Relaxed structures: R-3m PdCoO2(0001) on P3121 GeO2(10-11)

5 cells of PdCoO2(0001) on 1 of GeO2(10-11), with [10-10] along [1-210]; the film is strained by +1.0% and +0.5% in the plane and −0.1% along its normal. The learned potential PET-MAD placed the film on the substrate, for up to three pairs of terminations. DFT then relaxed up to 6 Å on each side of the interface, with the rest of the substrate held and the rest of the film rigid, and the same atoms of each slab alone.

The strained slab of R-3m PdCoO2(0001) alone (10 Co, 20 O and 10 Pd atoms), relaxed in r2SCAN+rVV10:
40
Lattice="4.9275 0 0 -2.4637 7.081 0 0 0 23.04" pbc="T T F"
Pd 1.801 0.457 6.649
Pd 4.265 1.873 6.649
Pd 1.801 3.29 6.649
Pd -0.663 4.706 6.649
Pd 1.801 6.122 6.649
O 1.796 0.456 8.686
O 4.26 1.873 8.686
O 1.796 3.289 8.686
O -0.667 4.705 8.686
O 1.796 6.121 8.686
Co 0.155 0.456 9.634
Co 2.619 1.873 9.635
Co 0.155 3.289 9.635
Co 2.619 4.705 9.635
Co 0.155 6.121 9.635
O 3.443 0.457 10.588
O 0.978 1.872 10.589
O 3.443 3.289 10.588
O 0.979 4.705 10.588
O -1.485 6.122 10.589
Pd 3.443 0.458 12.589
Pd 0.979 1.874 12.589
Pd 3.443 3.29 12.589
Pd 0.979 4.707 12.589
Pd -1.485 6.123 12.589
O 3.442 0.459 14.554
O 0.978 1.876 14.554
O 3.442 3.292 14.554
O 0.978 4.708 14.554
O -1.485 6.124 14.554
Co 1.802 0.461 15.53
Co 4.266 1.877 15.53
Co 1.802 3.293 15.53
Co -0.662 4.709 15.53
Co 1.802 6.126 15.53
O 0.16 0.462 16.387
O 2.624 1.878 16.387
O 0.16 3.294 16.387
O 2.624 4.71 16.387
O 0.16 6.127 16.387
